Relaxed point defects in YTlTe2 (R-3m)

Each is one defect in a periodic cell, named by the atoms that it adds and removes. Nearby atoms may have rearranged, and its site needn't be the most stable one. Unless it was free, the lattice is the bulk crystal's, which may come from another functional.

Y in place of one Te atom (Te23Tl12Y13, charge -3), relaxed in r2SCAN+rVV10:
48
Lattice="-8.8281 2.5484 -8.0863 -2.207 -8.9195 -8.0863 -11.0351 1.2742 8.0863" pbc="T T T"
Tl -10.334 -4.021 -11.819
Y -13.169 -5.051 -11.536
Te -6.524 -6.458 -9.87
Tl -10.977 -6.433 -9.935
Te -13.209 -2.55 -9.802
Te -8.665 -2.532 -9.766
Y -8.83 -5.219 -8.229
Y -17.56 -5.118 -8.067
Y -15.421 -1.273 -8.056
Y -10.934 -1.302 -8.069
Y -13.109 -5.158 -8.028
Te -8.743 -7.724 -6.376
Te -4.277 -7.726 -6.445
Te -19.8 -3.947 -6.364
Te -6.51 -3.859 -6.435
Te -13.165 -0.045 -6.375
Te -8.666 -0.031 -6.394
Te -15.369 -3.844 -6.292
Te -10.897 -3.838 -6.321
Tl -7.085 -6.158 -4.221
Tl -15.431 -6.423 -4.052
Tl -10.94 -6.41 -4.119
Tl -17.626 -2.69 -4.132
Tl -13.103 -2.564 -4.114
Tl -8.687 -2.576 -4.111
Tl -4.383 -2.585 -4.05
Tl -15.312 1.239 -4.073
Tl -10.603 0.795 -3.866
Te -13.132 -5.151 -1.797
Te -15.34 -1.318 -1.831
Te -6.559 -1.318 -1.789
Te -2.121 -1.342 -1.789
Te -17.528 2.51 -1.818
Te -13.177 2.573 -1.758
Te -8.769 -5.114 -1.695
Te -10.939 -1.405 -1.704
Y -15.369 -3.87 -0.085
Y -4.368 -0.078 -0.065
Y -8.765 0.036 -0.073
Y -19.728 3.747 -0.079
Y -17.485 -0.009 -0.023
Y -13.174 -0.037 -0.011
Y -10.971 -3.914 0.068
Te -13.2 -2.581 1.698
Te -15.355 1.256 1.746
Te -8.76 -2.541 1.783
Te -10.99 1.19 1.765
Tl -11.023 -1.387 3.982

Y in place of one Te atom (Te23Tl12Y13, charge +2, atomic moments summing to 0.6 μB), relaxed in r2SCAN+rVV10:
48
Lattice="-8.8281 2.5484 -8.0863 -2.207 -8.9195 -8.0863 -11.0351 1.2742 8.0863" pbc="T T T"
Tl -10.456 -3.69 -12.174
Y -13.118 -5.158 -11.381
Te -6.623 -6.398 -9.818
Te -13.18 -2.591 -9.802
Te -8.746 -2.55 -9.79
Y -17.59 -5.135 -8.053
Y -15.43 -1.293 -8.068
Y -8.691 -5.04 -8.025
Y -10.965 -1.283 -8.045
Y -13.237 -5.074 -7.882
Te -8.849 -7.644 -6.4
Te -4.381 -7.681 -6.316
Te -19.786 -3.896 -6.312
Te -10.934 -3.856 -6.328
Te -15.446 -3.821 -6.273
Te -6.53 -3.81 -6.342
Te -8.72 -0.052 -6.341
Te -13.207 -0.033 -6.336
Tl -6.997 -6.158 -4.184
Tl -10.849 0.704 -4.09
Tl -15.4 1.256 -4.055
Tl -15.453 -6.409 -4.017
Tl -11.038 -6.391 -4.018
Tl -17.568 -2.598 -3.953
Tl -13.186 -2.611 -4.036
Tl -8.765 -2.607 -4.022
Tl -4.348 -2.482 -4.015
Tl -7.056 1.525 -3.734
Te -15.35 -1.288 -1.763
Te -17.576 2.545 -1.755
Te -13.203 -5.144 -1.726
Te -8.792 -5.139 -1.705
Te -10.98 -1.34 -1.698
Te -6.629 -1.279 -1.737
Te -2.161 -1.3 -1.706
Te -13.139 2.509 -1.728
Y -11.018 -3.898 0.036
Y -15.385 -3.834 -0.03
Y -17.518 0.027 -0.018
Y -4.418 -0.048 -0.014
Y -19.792 3.773 0.007
Y -8.818 -0.143 0.081
Y -13.184 -0.037 0.057
Te -13.213 -2.592 1.779
Te -8.805 -2.603 1.8
Te -10.964 1.233 1.771
Te -15.389 1.264 1.775
Tl -10.992 -1.26 4.077

Y in place of one Te atom (Te23Tl12Y13, charge +4, atomic moments summing to 0.4 μB), relaxed in r2SCAN+rVV10:
48
Lattice="-8.8281 2.5484 -8.0863 -2.207 -8.9195 -8.0863 -11.0351 1.2742 8.0863" pbc="T T T"
Tl -10.543 -3.722 -12.251
Y -13.288 -5.055 -11.429
Te -6.598 -6.403 -9.793
Te -13.204 -2.607 -9.767
Te -8.778 -2.569 -9.841
Y -17.623 -5.109 -8.039
Y -8.637 -5.008 -8.011
Y -15.448 -1.294 -8.023
Y -10.95 -1.291 -8.048
Y -13.279 -5.061 -7.783
Te -8.878 -7.619 -6.419
Te -4.38 -7.667 -6.329
Te -10.928 -3.873 -6.341
Te -19.802 -3.845 -6.315
Te -6.525 -3.792 -6.302
Te -8.74 -0.051 -6.338
Te -13.17 -0.047 -6.289
Te -15.477 -3.82 -6.228
Tl -7.103 -6.145 -4.244
Tl -10.878 0.815 -4.209
Tl -15.419 1.255 -4.069
Tl -6.551 1.26 -4.09
Tl -15.415 -6.427 -3.978
Tl -11.07 -6.392 -3.99
Tl -13.194 -2.626 -4
Tl -8.777 -2.569 -3.983
Tl -4.318 -2.509 -3.989
Tl -17.566 -2.595 -3.898
Te -13.221 -5.138 -1.725
Te -8.785 -5.126 -1.723
Te -15.343 -1.266 -1.741
Te -10.985 -1.281 -1.739
Te -6.619 -1.303 -1.695
Te -2.166 -1.302 -1.693
Te -17.57 2.546 -1.738
Te -13.138 2.525 -1.689
Y -11.026 -3.875 -0.01
Y -15.381 -3.812 -0.026
Y -4.414 -0.053 0
Y -17.547 0.018 -0.031
Y -19.788 3.775 -0.012
Y -8.822 -0.214 0.117
Y -13.175 -0.059 0.078
Te -13.191 -2.612 1.816
Te -8.824 -2.638 1.829
Te -10.959 1.23 1.768
Te -15.403 1.257 1.786
Tl -10.984 -1.237 4.118

Y in place of one Te atom (Te23Tl12Y13, charge -2, atomic moments summing to 0.6 μB), relaxed in r2SCAN+rVV10:
48
Lattice="-8.8281 2.5484 -8.0863 -2.207 -8.9195 -8.0863 -11.0351 1.2742 8.0863" pbc="T T T"
Tl -10.364 -3.985 -11.87
Y -13.164 -5.101 -11.47
Te -6.521 -6.452 -9.869
Tl -10.955 -6.437 -9.943
Te -13.206 -2.546 -9.819
Te -8.662 -2.542 -9.794
Y -8.826 -5.216 -8.232
Y -17.566 -5.12 -8.068
Y -15.415 -1.272 -8.069
Y -10.93 -1.308 -8.078
Y -13.102 -5.165 -8.012
Te -8.75 -7.707 -6.362
Te -4.3 -7.721 -6.413
Te -19.792 -3.927 -6.353
Te -6.54 -3.865 -6.419
Te -13.162 -0.049 -6.385
Te -8.682 -0.04 -6.395
Te -15.378 -3.844 -6.309
Te -10.892 -3.836 -6.325
Tl -7.014 -6.169 -4.231
Tl -10.986 -6.416 -4.101
Tl -17.582 -2.663 -4.104
Tl -13.114 -2.568 -4.115
Tl -4.371 -2.567 -4.07
Tl -8.685 -2.54 -4.094
Tl -15.331 1.223 -4.094
Tl -15.425 -6.426 -4.046
Tl -10.576 0.786 -3.874
Te -13.143 -5.15 -1.783
Te -15.342 -1.314 -1.804
Te -6.543 -1.313 -1.79
Te -2.119 -1.337 -1.778
Te -17.539 2.515 -1.798
Te -13.202 2.549 -1.757
Te -8.766 -5.125 -1.737
Te -10.954 -1.404 -1.715
Y -15.381 -3.871 -0.07
Y -4.367 -0.07 -0.07
Y -8.764 0.032 -0.093
Y -19.737 3.757 -0.059
Y -10.972 -3.91 0.047
Y -17.499 -0.011 -0.015
Y -13.171 -0.045 0.002
Te -13.191 -2.588 1.696
Te -15.358 1.252 1.74
Te -8.76 -2.554 1.759
Te -10.978 1.186 1.762
Tl -11.007 -1.378 3.985

Tl in place of one Te atom (Te23Tl13Y12, charge +1, atomic moments summing to 0.9 μB), relaxed in r2SCAN+rVV10:
48
Lattice="-8.8281 2.5484 -8.0863 -2.207 -8.9195 -8.0863 -11.0351 1.2742 8.0863" pbc="T T T"
Tl -11.037 -3.882 -12.101
Tl -11.119 -6.395 -9.937
Te -6.621 -6.376 -9.864
Te -8.831 -2.559 -9.859
Te -13.259 -2.545 -9.822
Y -17.676 -5.099 -8.097
Y -15.444 -1.267 -8.073
Y -11.028 -1.279 -8.104
Y -13.373 -5.042 -8.01
Y -8.648 -5.004 -8.04
Te -8.865 -7.592 -6.429
Te -4.418 -7.629 -6.368
Te -11.006 -3.898 -6.443
Te -8.817 -0.014 -6.363
Te -19.875 -3.825 -6.347
Te -15.505 -3.798 -6.29
Te -6.559 -3.792 -6.331
Te -13.187 0.026 -6.291
Tl -11.016 1.295 -4.158
Tl -15.441 -6.396 -4.058
Tl -11.017 -6.364 -4.046
Tl -6.621 -6.377 -4.034
Tl -17.704 -2.573 -4.01
Tl -13.203 -2.573 -4.045
Tl -8.833 -2.549 -4.039
Tl -4.378 -2.525 -4.023
Tl -15.454 1.308 -4.049
Tl -6.681 1.323 -4.003
Te -13.231 -5.1 -1.781
Te -15.429 -1.263 -1.795
Te -2.205 -1.274 -1.754
Te -11.024 -1.24 -1.758
Te -13.222 2.544 -1.758
Te -17.652 2.556 -1.779
Te -8.809 -5.085 -1.742
Te -6.63 -1.285 -1.74
Y -15.406 -3.811 -0.039
Y -11.046 -3.832 -0.016
Y -17.626 0.028 -0.036
Y -13.246 0.001 0.008
Y -4.412 0.002 -0.018
Y -8.839 -0.125 0.077
Te -13.242 -2.564 1.748
Te -8.839 -2.603 1.79
Te -15.469 1.284 1.756
Te -11.027 1.28 1.75
Tl -11.054 -1.26 4.03
Y -11.03 1.275 8.073

Tl in place of one Te atom (Te23Tl13Y12, charge +3), relaxed in r2SCAN+rVV10:
48
Lattice="-8.8281 2.5484 -8.0863 -2.207 -8.9195 -8.0863 -11.0351 1.2742 8.0863" pbc="T T T"
Tl -11.076 -3.713 -12.724
Tl -11.022 -5.061 -10.026
Te -6.686 -6.387 -9.824
Te -13.214 -2.678 -9.802
Te -8.879 -2.655 -9.801
Y -17.692 -5.126 -8.125
Y -15.46 -1.307 -8.075
Y -11.043 -1.293 -8.039
Y -13.52 -5.036 -7.818
Y -8.528 -5.018 -7.832
Te -8.89 -7.663 -6.419
Te -4.435 -7.661 -6.395
Te -11.027 -3.948 -6.425
Te -19.865 -3.846 -6.365
Te -13.236 -0.01 -6.309
Te -8.816 -0.041 -6.344
Te -15.606 -3.79 -6.206
Te -6.443 -3.776 -6.228
Tl -6.607 1.234 -4.18
Tl -11.042 1.254 -4.174
Tl -6.64 -6.424 -4.053
Tl -15.443 -6.425 -3.992
Tl -11.016 -6.414 -4.03
Tl -13.218 -2.571 -4.012
Tl -8.859 -2.585 -4.031
Tl -4.319 -2.521 -3.968
Tl -15.442 1.275 -4.036
Tl -17.73 -2.596 -3.917
Te -13.23 -5.132 -1.788
Te -8.797 -5.127 -1.77
Te -15.436 -1.277 -1.788
Te -6.66 -1.319 -1.752
Te -10.989 -1.242 -1.759
Te -17.656 2.492 -1.778
Te -2.204 -1.319 -1.723
Te -13.172 2.564 -1.737
Y -11.029 -3.872 -0.073
Y -15.41 -3.84 -0.08
Y -17.612 0.002 0.008
Y -13.224 0.021 -0.048
Y -4.45 -0.045 -0.031
Y -19.862 3.776 -0.032
Y -8.829 -0.253 0.13
Te -13.225 -2.54 1.699
Te -10.994 1.24 1.716
Te -8.848 -2.668 1.819
Te -15.446 1.265 1.771
Tl -11.052 -1.277 4.061

Tl in place of one Te atom (Te23Tl13Y12, charge -1), relaxed in r2SCAN+rVV10:
48
Lattice="-8.8281 2.5484 -8.0863 -2.207 -8.9195 -8.0863 -11.0351 1.2742 8.0863" pbc="T T T"
Tl -11.015 -3.981 -11.769
Te -6.537 -6.394 -9.876
Te -8.807 -2.464 -9.87
Tl -11.023 -6.357 -9.794
Te -13.26 -2.487 -9.85
Y -13.317 -5.07 -8.156
Y -8.748 -5.054 -8.186
Y -17.693 -5.088 -8.103
Y -15.432 -1.262 -8.059
Y -11.022 -1.257 -8.079
Te -8.869 -7.606 -6.438
Te -11.022 -3.883 -6.441
Te -15.479 -3.821 -6.355
Te -6.597 -3.813 -6.383
Te -4.4 -7.644 -6.342
Te -19.893 -3.841 -6.35
Te -13.207 0.021 -6.298
Te -8.815 0.01 -6.341
Tl -15.433 -6.412 -4.112
Tl -11.018 -6.362 -4.056
Tl -6.595 -6.383 -4.089
Tl -17.727 -2.587 -4.077
Tl -13.232 -2.578 -4.094
Tl -8.823 -2.522 -4.091
Tl -4.39 -2.532 -4.097
Tl -15.474 1.293 -4.093
Tl -10.87 1.383 -3.703
Tl -6.757 1.384 -3.681
Te -13.236 -5.12 -1.786
Te -8.806 -5.084 -1.765
Te -15.453 -1.282 -1.795
Te -11.075 -1.323 -1.792
Te -6.585 -1.317 -1.766
Te -2.211 -1.277 -1.764
Te -13.31 2.538 -1.79
Te -17.673 2.565 -1.784
Y -8.844 -0.072 -0.068
Y -11.046 -3.858 -0.02
Y -15.416 -3.829 -0.013
Y -17.641 0.027 -0.013
Y -13.262 -0.012 -0.018
Y -4.393 0.004 0.004
Y -0.002 -0.002 -0.003
Te -13.229 -2.565 1.729
Te -8.844 -2.574 1.729
Te -15.456 1.293 1.731
Te -11.016 1.286 1.684
Tl -11.064 -1.243 3.977

Tl in place of one Te atom (Te23Tl13Y12, charge -3), relaxed in r2SCAN+rVV10:
48
Lattice="-8.8281 2.5484 -8.0863 -2.207 -8.9195 -8.0863 -11.0351 1.2742 8.0863" pbc="T T T"
Tl -11.028 -3.995 -11.801
Tl -11.027 -6.361 -9.871
Te -6.563 -6.356 -9.835
Te -13.277 -2.504 -9.839
Te -8.785 -2.506 -9.834
Y -13.166 -5.14 -8.189
Y -8.899 -5.138 -8.198
Y -17.66 -5.088 -8.091
Y -4.412 -5.097 -8.081
Y -15.464 -1.28 -8.055
Y -11.034 -1.279 -8.095
Y -6.62 -1.274 -8.081
Te -4.396 -7.654 -6.368
Te -19.888 -3.837 -6.362
Te -13.243 -0.002 -6.367
Te -8.826 0.019 -6.364
Te -8.802 -7.653 -6.337
Te -15.442 -3.84 -6.341
Te -11.028 -3.799 -6.336
Te -6.631 -3.829 -6.345
Tl -15.5 -6.397 -4.091
Tl -11.037 -6.373 -4.1
Tl -6.552 -6.411 -4.085
Tl -17.697 -2.573 -4.137
Tl -4.433 -2.555 -4.093
Tl -13.214 -2.501 -4.085
Tl -8.824 -2.473 -4.084
Tl -15.4 1.273 -4.082
Tl -10.853 1.388 -3.737
Tl -6.776 1.373 -3.713
Te -13.238 -5.102 -1.782
Te -8.82 -5.096 -1.778
Te -15.461 -1.285 -1.784
Te -11.035 -1.326 -1.763
Te -6.601 -1.322 -1.755
Te -2.209 -1.276 -1.766
Te -17.657 2.552 -1.782
Te -13.291 2.575 -1.76
Y -8.828 0.092 -0.105
Y -13.23 -7.64 -0.02
Y -11.028 -3.828 -0.006
Y -13.241 0.002 -0.041
Y -4.416 0.003 -0.009
Te -13.236 -2.532 1.695
Te -8.841 -2.53 1.747
Te -15.436 1.272 1.696
Te -11.058 1.26 1.736
Tl -11.083 -1.304 3.997

Tl in place of one Te atom (Te23Tl13Y12, charge -2, atomic moments summing to 0.5 μB), relaxed in r2SCAN+rVV10:
48
Lattice="-8.8281 2.5484 -8.0863 -2.207 -8.9195 -8.0863 -11.0351 1.2742 8.0863" pbc="T T T"
Tl -11.024 -3.984 -11.8
Tl -11.025 -6.36 -9.855
Te -6.555 -6.375 -9.855
Te -13.263 -2.497 -9.843
Te -8.799 -2.489 -9.848
Y -13.23 -5.107 -8.167
Y -8.841 -5.107 -8.191
Y -17.673 -5.089 -8.096
Y -15.445 -1.269 -8.06
Y -11.028 -1.265 -8.087
Te -4.397 -7.654 -6.355
Te -8.826 -7.637 -6.372
Te -19.889 -3.839 -6.357
Te -15.456 -3.833 -6.353
Te -11.025 -3.829 -6.374
Te -6.625 -3.826 -6.368
Te -8.823 0.017 -6.352
Te -13.224 0.011 -6.334
Tl -15.47 -6.4 -4.097
Tl -11.03 -6.369 -4.079
Tl -6.57 -6.398 -4.087
Tl -17.71 -2.577 -4.113
Tl -13.225 -2.536 -4.089
Tl -8.823 -2.493 -4.086
Tl -4.417 -2.548 -4.095
Tl -15.433 1.28 -4.086
Tl -10.855 1.39 -3.73
Tl -6.764 1.374 -3.713
Te -13.237 -5.109 -1.785
Te -8.812 -5.09 -1.771
Te -15.458 -1.283 -1.785
Te -11.058 -1.32 -1.773
Te -6.591 -1.314 -1.761
Te -2.21 -1.276 -1.768
Te -17.661 2.558 -1.784
Te -13.295 2.554 -1.771
Y -8.833 0.019 -0.081
Y -13.235 -7.643 -0.016
Y -15.436 -3.827 -0.003
Y -11.038 -3.841 -0.013
Y -17.652 0.012 -0.003
Y -13.255 -0.006 -0.022
Y -4.403 0.003 -0.004
Te -13.234 -2.55 1.715
Te -8.842 -2.546 1.732
Te -15.45 1.282 1.718
Te -11.042 1.27 1.719
Tl -11.071 -1.279 3.993

Y in place of one Tl atom (Te46Tl22Y24, charge +2), relaxed in r2SCAN+rVV10:
92
Lattice="-13.2421 2.5484 -8.0863 -11.0351 -11.468 0 -13.2421 5.0969 8.0863" pbc="T T T"
Te -13.234 0.007 -6.451
Te -26.466 -7.691 -6.435
Te -22.085 -7.693 -6.418
Te -17.587 0.016 -6.427
Te -19.842 -3.826 -6.33
Tl -15.473 -6.322 -4.063
Tl -28.633 -6.389 -4.047
Tl -24.281 -6.41 -4.044
Tl -19.897 -6.389 -4.039
Tl -26.485 -2.601 -4.035
Tl -22.048 -2.596 -4.026
Tl -17.621 -2.53 -4.05
Tl -13.239 -2.508 -4.043
Tl -19.794 1.255 -4.049
Tl -15.412 1.273 -4.047
Tl -11.072 1.275 -4.041
Tl -6.69 1.295 -4.037
Te -26.48 2.655 -2.004
Te -15.476 -8.891 -1.775
Te -30.866 -5.101 -1.756
Te -17.677 -5.093 -1.757
Te -13.245 -5.074 -1.754
Te -22.041 2.539 -1.786
Te -19.935 -8.935 -1.662
Te -26.451 -5.138 -1.665
Te -22.113 -5.147 -1.671
Te -8.832 -5.082 -1.74
Te -28.692 -1.295 -1.744
Te -24.274 -1.335 -1.727
Te -19.824 -1.263 -1.724
Te -6.688 -1.256 -1.722
Te -15.434 -1.228 -1.668
Te -11.053 -1.23 -1.656
Te -17.601 2.534 -1.671
Te -13.252 2.543 -1.635
Y -33.1 -3.816 -0.067
Y -26.487 0.01 -0.064
Y -4.408 0.005 -0.08
Y -28.683 3.83 -0.091
Y -24.272 3.825 -0.095
Y -17.668 -7.633 0.002
Y -13.237 -7.636 -0.026
Y -8.823 -7.639 -0.006
Y -28.688 -3.829 0.021
Y -19.871 -3.829 0.002
Y -15.452 -3.83 0.005
Y -11.039 -3.832 0.025
Y -6.608 -3.836 -0.005
Y -30.889 0.005 -0.002
Y -22.074 0.009 -0.023
Y -19.863 3.824 -0.002
Y -22.079 -7.652 0.089
Y -24.272 -3.831 0.062
Y -17.661 -0.005 0.066
Y -13.249 -0.008 0.095
Y -8.835 -0.005 0.077
Y -15.455 3.823 0.092
Te -15.446 -6.388 1.738
Te -30.938 -2.561 1.723
Te -26.486 -2.487 1.724
Te -22.068 -2.526 1.743
Te -28.646 1.326 1.669
Te -24.312 1.319 1.664
Te -6.556 1.256 1.72
Te -22.126 5.112 1.667
Te -19.851 -6.361 1.762
Te -11.03 -6.394 1.752
Te -17.669 -2.567 1.75
Te -13.25 -2.582 1.782
Te -8.799 -2.576 1.773
Te -19.896 1.281 1.753
Te -17.685 5.109 1.785
Te -24.282 -6.479 2.002
Te -15.358 1.332 2
Te -11.127 1.325 2.01
Tl -17.643 -5.104 4.038
Tl -26.548 -4.953 4.04
Tl -21.998 -4.968 4.044
Tl -15.524 -1.402 4.041
Tl -10.97 -1.417 4.046
Tl -19.875 -1.267 4.045
Tl -24.278 -1.222 4.035
Y -13.241 2.549 4.042
Tl -8.674 2.548 4.03
Tl -22.129 2.567 4.041
Tl -17.81 2.551 4.055
Te -15.356 3.772 6.073
Te -11.124 3.767 6.085
Te -24.267 -3.79 6.305
Te -19.848 -3.803 6.335
Te -17.667 -0.013 6.322
Y -24.269 -6.364 7.99

Te in place of one Y atom (Te47Tl23Y22, charge +1), relaxed in r2SCAN+rVV10:
92
Lattice="-13.2421 2.5484 -8.0863 -11.0351 -11.468 0 -13.2421 5.0969 8.0863" pbc="T T T"
Te -26.447 -7.66 -6.385
Te -22.092 -7.669 -6.395
Te -13.236 0.041 -6.379
Te -19.857 -3.836 -6.34
Te -17.664 -0.008 -6.345
Tl -28.636 -6.388 -4.039
Tl -24.27 -6.354 -4.025
Tl -19.878 -6.385 -4.025
Tl -15.45 -6.389 -4.048
Tl -26.473 -2.541 -4.038
Tl -22.073 -2.543 -4.042
Tl -17.661 -2.545 -4.035
Tl -13.252 -2.495 -4.034
Tl -19.866 1.257 -4.035
Tl -15.466 1.265 -4.011
Tl -11.017 1.269 -4.012
Te -30.89 -5.13 -1.81
Te -17.667 -5.111 -1.766
Te -13.224 -5.076 -1.809
Te -8.837 -5.093 -1.764
Te -19.863 -8.925 -1.738
Te -15.463 -8.923 -1.735
Te -26.482 -5.096 -1.743
Te -22.07 -5.096 -1.746
Te -28.69 -1.277 -1.749
Te -24.272 -1.264 -1.737
Te -19.873 -1.269 -1.736
Te -15.459 -1.274 -1.743
Te -11.031 -1.268 -1.741
Te -6.623 -1.278 -1.745
Te -26.482 2.542 -1.735
Te -22.072 2.541 -1.743
Te -17.659 2.549 -1.746
Te -13.245 2.546 -1.749
Y -22.074 -7.643 -0.003
Y -17.662 -7.642 -0.001
Y -13.27 -7.6 -0.008
Y -8.808 -7.605 -0.008
Y -33.053 -3.823 -0.018
Y -28.686 -3.827 -0.018
Y -24.274 -3.822 -0.006
Y -19.86 -3.823 -0.007
Y -15.452 -3.82 -0.023
Y -11.033 -3.815 -0.005
Y -6.631 -3.826 0.006
Y -30.889 0.002 -0.012
Y -26.487 -0.008 -0.002
Y -22.068 -0.004 0.017
Y -17.66 0 -0.001
Y -13.247 -0.002 -0.002
Y -8.834 0.003 0.012
Y -4.467 -0.001 0.012
Y -28.711 3.781 0.003
Y -24.251 3.779 0.005
Y -19.857 3.818 -0.002
Y -15.446 3.821 -0.004
Te -24.275 -6.369 1.742
Te -19.859 -6.373 1.74
Te -15.449 -6.363 1.74
Te -11.036 -6.365 1.73
Te -26.488 -2.557 1.732
Te -22.062 -2.551 1.736
Te -17.646 -2.553 1.727
Te -13.248 -2.559 1.73
Te -30.897 -2.546 1.738
Te -8.831 -2.547 1.743
Te -15.45 1.273 1.74
Te -11.039 1.273 1.736
Te -22.057 5.1 1.731
Te -17.655 5.102 1.733
Te -28.683 1.269 1.759
Te -24.297 1.252 1.803
Te -19.851 1.286 1.762
Te -6.632 1.306 1.804
Tl -26.502 -5.092 4.009
Tl -22.056 -5.089 4.007
Tl -17.656 -5.078 4.03
Tl -24.269 -1.331 4.028
Tl -19.86 -1.281 4.03
Tl -15.447 -1.282 4.035
Tl -11.047 -1.283 4.034
Tl -13.248 2.531 4.008
Tl -22.07 2.562 4.04
Tl -17.639 2.562 4.019
Tl -8.885 2.563 4.034
Tl -19.863 6.371 4.04
Te -19.857 -3.818 6.339
Te -17.663 0.012 6.333
Te -24.285 -3.865 6.377
Te -15.425 3.846 6.391
Te -11.073 3.837 6.379
Te -13.241 5.095 8.084
